Relaxed structures: P6/mmm TiB2(0001) on P63/mmc WB2(0001)

1 cell of TiB2(0001) on 1 of WB2(0001), with [2-1-10] along [11-20]; the film is strained by −0.7% and −0.7% in the plane and +0.2% along its normal. The learned potential PET-MAD placed the film on the substrate, for up to three pairs of terminations. DFT then relaxed up to 6 Å on each side of the interface, with the rest of the substrate held and the rest of the film rigid, and the same atoms of each slab alone.

The interface (16 B, 4 Ti and 4 W atoms), relaxed in r2SCAN+rVV10:
24
Lattice="3.0059 0 0 -1.5029 2.6031 0 0 0 38.4" pbc="T T F"
B 0.001 1.734 6.631
B -1.501 2.602 6.644
W 1.506 0.869 8.21
B 0 1.735 9.798
B 1.503 0.865 10.448
W 0 1.735 12.009
B 0 0 13.602
B 1.503 0.868 13.602
W -0.003 1.737 15.185
B 1.498 0.869 16.769
B -0.006 1.739 17.42
W 1.5 0.869 18.968
B -0.003 1.736 20.569
B -1.503 2.602 20.591
Ti 1.501 0.868 22.162
B -0.002 1.736 23.777
B 1.502 2.603 23.788
Ti 1.501 0.868 25.386
B 3.004 0 26.999
B -0.002 1.735 26.999
Ti 1.5 0.867 28.594
B -0.004 1.735 30.224
B 1.499 2.602 30.224
Ti 1.499 0.867 31.806

The slab of P63/mmc WB2(0001) alone (8 B and 4 W atoms), relaxed in r2SCAN+rVV10:
12
Lattice="3.0059 0 0 -1.5029 2.6031 0 0 0 25.6" pbc="T T F"
B 0.001 1.734 6.664
B -1.501 2.602 6.677
W 1.506 0.869 8.243
B 0 1.735 9.831
B 1.503 0.865 10.481
W 0 1.735 12.042
B 0 0 13.635
B 1.503 0.868 13.635
W -0.004 1.738 15.222
B 1.503 0.866 16.837
B 0.002 1.733 17.474
W 1.508 0.864 18.959

The strained slab of P6/mmm TiB2(0001) alone (8 B and 4 Ti atoms), relaxed in r2SCAN+rVV10:
12
Lattice="3.0059 0 0 -1.5029 2.6031 0 0 0 25.6" pbc="T T F"
B -0.003 1.733 7.197
B 1.502 2.6 7.197
Ti 1.501 0.865 8.697
B -0.003 1.733 10.351
B 1.502 2.6 10.351
Ti 1.501 0.865 11.966
B -0.002 1.733 13.579
B 1.501 2.601 13.579
Ti 1.5 0.865 15.174
B -0.004 1.732 16.804
B 1.499 2.6 16.804
Ti 1.498 0.865 18.386

The interface (16 B, 4 Ti and 4 W atoms), relaxed in r2SCAN+rVV10:
24
Lattice="3.0059 0 0 -1.5029 2.6031 0 0 0 38.4" pbc="T T F"
W 0.001 1.736 6.693
B 1.505 0.868 8.183
B 0 1.736 8.829
W 1.503 0.867 10.422
B 0 0 11.997
B 0 1.735 11.997
W 1.503 0.868 13.59
B -0.003 1.736 15.179
B 1.502 0.867 15.821
W -0.004 1.736 17.379
B 3 0.002 19.003
B 1.5 0.868 18.979
Ti -0.003 1.735 20.572
B 3.002 0 22.198
B 1.5 0.867 22.188
Ti -0.003 1.735 23.798
B 1.5 0.867 25.41
B 1.5 2.602 25.41
Ti -0.003 1.735 27.023
B 1.5 0.866 28.626
B 1.5 2.602 28.626
Ti -0.004 1.732 30.266
B 1.499 0.864 31.774
B 1.497 2.6 31.774

The slab of P63/mmc WB2(0001) alone (8 B and 4 W atoms), relaxed in r2SCAN+rVV10:
12
Lattice="3.0059 0 0 -1.5029 2.6031 0 0 0 25.6" pbc="T T F"
W 0.001 1.736 6.66
B 1.505 0.868 8.149
B 0 1.736 8.795
W 1.503 0.867 10.389
B 0 0 11.964
B 0 1.735 11.964
W 1.503 0.868 13.557
B 0.001 1.735 15.155
B 1.505 0.866 15.769
W 0.002 1.734 17.347
B 1.507 0.866 18.948
B -1.5 2.601 18.959

The strained slab of P6/mmm TiB2(0001) alone (8 B and 4 Ti atoms), relaxed in r2SCAN+rVV10:
12
Lattice="3.0059 0 0 -1.5029 2.6031 0 0 0 25.6" pbc="T T F"
Ti 0 1.734 7.244
B 1.504 0.865 8.783
B 1.501 2.602 8.784
Ti 0 1.734 10.408
B 1.503 0.866 12.022
B 1.503 2.602 12.022
Ti 0 1.734 13.635
B 1.502 0.865 15.237
B 1.502 2.601 15.237
Ti -0.002 1.732 16.877
B 1.501 0.864 18.385
B 1.5 2.599 18.385
